Relaxed point defects in Co4SnSb12 (Im-3)

Each is one defect in a periodic cell, named by the atoms that it adds and removes. Nearby atoms may have rearranged, and its site needn't be the most stable one. Unless it was free, the lattice is the bulk crystal's, which may come from another functional.

One interstitial H atom (Co4HSb12Sn), relaxed in r2SCAN with the lattice free:
18
Lattice="4.5854 4.5854 -4.6155 4.5553 4.5554 4.5554 4.5854 -4.6155 4.5854" pbc="T T T"
Co 6.879 2.289 -2.309
Sb 4.597 3.169 -1.605
Sb 7.739 2.982 -0.006
Sb 7.67 6.054 -0.033
H 10.528 1.342 1.339
Sb 6.177 -0.015 1.417
Sb 3.154 -0.054 1.48
Sb 4.57 3.1 1.466
Co 11.4 2.213 2.211
Co 6.879 -2.307 2.287
Co 6.86 2.279 2.276
Sb 9.102 1.453 3.137
Sb 7.553 4.582 3.136
Sb 10.625 4.555 3.067
Sn 13.594 4.408 4.405
Sb 6.053 -1.446 4.529
Sb 5.99 1.576 4.568
Sb 9.141 1.389 6.159
